Relaxed surfaces of Zr2CuGa3 (Cm)

Miller indices refer to the conventional cell with roughly a = 9.9 Å, b = 4.1 Å, c = 6.6 Å, beta = 131.5°. A slab's termination, or an adsorbate's site, needn't be the most stable one. Unless it was free, the lattice is the bulk crystal's, which may come from another functional.

A (001) slab (3 Cu, 9 Ga and 6 Zr atoms), relaxed in r2SCAN with the first 6 atoms held:
18
Lattice="4.1181 0 0 -2.059 4.958 0 0 0 27.8114" pbc="T T F"
Zr 0 4.375 12.439
Ga 2.059 2.269 12.475
Cu 0 1.476 13.376
Ga 2.059 4.28 14.479
Zr 2.059 1.133 15.364
Ga 0 3.18 15.372
Ga 0 2.929 7.489
Zr 2.059 4.821 7.668
Cu 2.059 2.037 8.354
Ga 0 4.893 9.581
Zr 0 1.723 10.398
Ga 2.059 3.773 10.452
Ga 0 1.658 17.375
Zr 2.059 3.765 17.386
Cu 2.059 0.844 18.329
Ga 0 3.596 19.428
Zr 0 0.641 20.124
Ga 2.059 2.56 20.404

A (111) slab (5 Cu, 15 Ga and 10 Zr atoms), relaxed in r2SCAN with the first 12 atoms held:
30
Lattice="5.3686 0 0 2.4525 7.3757 0 0 0 26.56" pbc="T T F"
Ga 2.642 0.833 11.018
Zr 5.382 5.269 11.128
Cu 1.12 2.622 11.419
Ga 2.92 5.572 12.594
Zr 3.798 2.821 12.859
Ga 6.483 7.269 12.921
Ga 6.431 3.657 13.565
Zr 1.351 0.717 13.675
Cu 4.91 5.447 13.966
Ga 4.257 1.021 15.141
Zr 2.218 5.645 15.406
Ga 2.451 2.718 15.468
Ga 3.065 7.207 7.584
Ga 4.208 1.684 7.738
Zr 4.082 4.585 7.956
Ga 6.733 5.318 8.3
Zr 1.547 2.4 8.638
Cu 5.196 7.162 8.792
Ga 4.474 2.731 10.069
Zr 5.367 0.025 10.367
Ga 2.659 4.457 10.38
Ga 4.893 6.458 16.116
Zr 5.119 3.534 16.221
Cu 0.897 0.893 16.472
Ga 2.468 3.756 17.845
Zr 3.604 1.087 17.894
Ga 6.22 5.664 18.231
Zr 3.545 6.374 18.55
Ga 0.908 1.78 18.772
Cu 4.75 3.702 18.805

A (20-1) slab (3 Cu, 9 Ga and 6 Zr atoms), relaxed in r2SCAN with the first 6 atoms held:
18
Lattice="4.1181 0 0 -2.059 4.9747 0 0 0 28.519" pbc="T T F"
Ga 0 2.521 12.423
Zr 2.059 0.6 13.26
Ga 2.059 3.539 13.409
Zr 0 2.875 15.312
Cu 2.059 4.89 15.416
Ga 2.059 0.904 16.096
Ga 2.059 1.645 7.606
Ga 0 2.929 8.341
Zr 2.059 4.921 8.389
Zr 2.059 2.294 10.379
Cu 0 4.271 10.482
Ga 0 0.303 11.192
Ga 2.059 3.105 17.355
Zr 0 1.091 18.12
Ga 0 4.052 18.407
Cu 2.059 0.824 20.124
Zr 2.059 3.631 20.305
Ga 0 1.865 20.89

A (010) slab (5 Cu, 15 Ga and 10 Zr atoms), relaxed in r2SCAN:
30
Lattice="6.5922 0 0 0.0252 7.4298 0 0 0 23.2362" pbc="T T F"
Ga 1.404 2.669 7.272
Ga 1.964 5.345 7.348
Ga 4.76 5.316 7.304
Cu 5.389 2.827 7.503
Zr 3.289 0.437 7.604
Zr 0.039 0.08 7.664
Zr 0.044 4.335 9.44
Zr 3.311 3.752 9.459
Ga 1.498 1.479 9.568
Ga 5.155 1.579 9.556
Cu 2.059 6.476 9.575
Ga 4.737 6.489 9.595
Zr 0.016 0.016 11.618
Zr 3.314 0.606 11.618
Cu 5.377 2.755 11.618
Ga 1.404 2.853 11.618
Ga 4.813 5.069 11.618
Ga 1.919 5.281 11.618
Ga 4.737 6.489 13.641
Ga 1.498 1.479 13.668
Ga 5.155 1.579 13.681
Cu 2.059 6.476 13.662
Zr 3.311 3.752 13.778
Zr 0.044 4.335 13.796
Zr 0.039 0.08 15.572
Zr 3.289 0.437 15.632
Cu 5.389 2.827 15.734
Ga 1.964 5.345 15.888
Ga 4.76 5.316 15.932
Ga 1.404 2.669 15.964

A (11-2) slab (5 Cu, 15 Ga and 10 Zr atoms), relaxed in r2SCAN with the first 8 atoms held:
30
Lattice="5.3686 0 0 1.8222 7.7191 0 0 0 25.9351" pbc="T T F"
Ga 1.306 1.048 11.134
Ga 2.937 4.094 12.367
Cu 5.152 0.396 12.849
Zr 4.283 6.662 12.84
Zr 5.625 3.231 13.076
Ga 3.163 1.737 13.168
Ga 1.548 5.844 13.568
Ga 1.357 1.172 14.801
Ga 4.474 2.294 7.546
Ga 6.167 7.582 8.026
Zr 5.532 4.77 8.1
Cu 2.97 6.279 8.145
Zr 1.565 1.309 8.291
Ga 2.827 3.895 8.54
Ga 4.581 7.043 9.966
Zr 4.044 1.846 10.426
Cu 1.392 3.326 10.409
Zr 1.828 6.176 10.61
Ga 4.739 4.666 10.761
Zr 2.695 3.766 15.283
Cu 5.4 5.174 15.299
Zr 4.084 0.272 15.457
Ga 3.387 6.54 15.637
Ga 5.295 2.885 16.016
Ga 1.645 5.94 17.394
Cu 3.525 2.147 17.558
Zr 1.013 0.858 17.681
Zr 4.323 4.952 17.847
Ga 1.568 3.548 18.108
Ga 5.29 7.553 18.292

A (31-2) slab (5 Cu, 15 Ga and 10 Zr atoms), relaxed in r2SCAN with the first 8 atoms held:
30
Lattice="5.384 0 0 -1.817 7.7096 0 0 0 25.9334" pbc="T T F"
Cu -0.406 5.062 11.145
Ga 1.085 1.961 12.359
Ga 3.277 5.801 12.641
Zr 0.668 7.186 12.771
Zr 3.8 2.92 12.962
Ga 1.238 4.354 13.064
Cu 5.22 0.281 13.574
Ga -0.49 4.889 14.789
Ga 2.703 3.717 7.544
Ga -0.699 7.594 7.777
Zr 3.701 1.238 7.992
Zr -0.169 4.812 8.145
Ga 2.638 6.147 8.128
Cu 1.136 2.147 8.616
Ga 0.875 6.734 9.928
Ga -0.548 2.882 10.159
Zr 2.219 4.276 10.36
Zr 3.533 7.709 10.544
Ga 2.805 1.418 10.66
Ga 3.478 1.034 15.016
Zr 0.831 2.343 15.224
Zr 2.278 5.909 15.367
Ga -0.375 7.283 15.575
Cu 3.545 3.235 15.967
Ga 1.781 3.988 17.486
Zr -0.799 5.232 17.624
Ga 0.027 0.123 17.733
Zr 2.64 1.226 17.713
Cu 1.693 6.365 17.884
Ga -0.241 2.558 18.017

A (310) slab (5 Cu, 15 Ga and 10 Zr atoms), relaxed in r2SCAN with the first 6 atoms held:
30
Lattice="6.5922 0 0 3.3087 7.2082 0 0 0 24.0474" pbc="T T F"
Zr 6.611 0.179 11.745
Ga 1.915 2.433 11.991
Ga 4.689 4.835 11.993
Cu 8.657 4.811 12.032
Ga 4.748 2.341 12.146
Zr 6.591 7.052 12.303
Ga 5.224 2.466 7.628
Ga 8.02 5.037 7.571
Zr 3.287 0.316 7.708
Ga 1.36 2.441 7.739
Cu 5.486 4.909 7.833
Zr 6.58 0.037 8.135
Zr 3.309 3.882 9.474
Cu 2.047 1.32 9.901
Ga 4.695 1.334 9.895
Ga 5.212 6.117 9.879
Ga 8.045 6.009 10
Zr 6.61 3.501 10.154
Zr 6.587 3.696 13.93
Cu 5.358 1.112 14.144
Ga 1.395 1.182 14.122
Ga 8.482 5.904 14.116
Ga 4.75 5.894 14.244
Zr 3.295 3.358 14.523
Zr 3.368 0.086 15.909
Cu 5.409 4.692 16.239
Zr 3.267 6.95 16.339
Ga 5.271 2.236 16.367
Ga 1.408 2.214 16.492
Ga 7.973 4.803 16.467

A (40-1) slab (5 Cu, 15 Ga and 10 Zr atoms), relaxed in r2SCAN with the first 11 atoms held:
30
Lattice="4.1181 0 0 -2.059 10.5749 0 0 0 25.6391" pbc="T T F"
Ga 2.059 8.267 10.785
Ga 2.059 0.723 10.968
Zr 0 2.833 11.192
Ga 0 8.709 12.132
Cu 2.059 4.568 12.222
Zr 0 0.005 12.948
Ga 2.059 2.095 13.101
Ga 0 5.126 13.284
Zr 2.059 7.235 13.507
Ga 0 2.537 14.447
Cu 0 8.97 14.537
Ga 2.059 10.45 7.502
Cu 0 5.923 8.09
Zr 2.059 1.616 8.344
Ga 0 3.504 8.305
Ga 2.059 7.075 8.534
Zr 0 9.039 8.917
Ga 2.059 4.338 9.626
Cu 0 0.118 9.97
Zr 0 6.172 10.694
Zr 2.059 4.419 15.294
Ga 0 6.518 15.452
Ga 2.059 9.554 15.576
Zr 2.059 1.088 15.887
Cu 0 2.76 16.905
Ga 2.059 6.952 16.993
Zr 0 8.911 17.434
Ga 0 0.336 17.808
Ga 2.059 3.45 17.998
Zr 0 5.279 18.013

A (31-1) slab (5 Cu, 15 Ga and 10 Zr atoms), relaxed in r2SCAN with the first 12 atoms held:
30
Lattice="5.384 0 0 -2.4763 7.3678 0 0 0 26.6628" pbc="T T F"
Zr 3.818 2.395 11.234
Ga -1.392 5.271 11.258
Ga 0.336 7.056 11.536
Ga 1.043 2.726 12.585
Zr 2.899 7.365 12.939
Cu 2.744 4.314 13.097
Ga 2.66 0.734 13.801
Zr 0.009 5.226 13.776
Ga 4.388 2.519 14.078
Ga 2.618 5.557 15.127
Zr 1.566 2.829 15.482
Cu -1.065 7.145 15.64
Ga 0.943 4.394 7.55
Cu 2.538 6.128 8.036
Zr -0.181 1.75 8.051
Ga 2.469 2.386 8.54
Zr -0.147 6.942 8.699
Ga -1.277 4.286 8.887
Ga 2.427 7.269 10.09
Cu 1.222 1.52 10.527
Zr 1.325 4.539 10.457
Zr 4.083 0.658 16.267
Ga -1.156 3.559 16.331
Ga 0.539 5.384 16.602
Ga 1.337 0.948 17.812
Zr 3.061 5.668 17.972
Cu 2.887 2.795 18.184
Zr 0.25 3.489 18.717
Ga 0.368 6.356 18.968
Ga 4.359 1.018 19.137
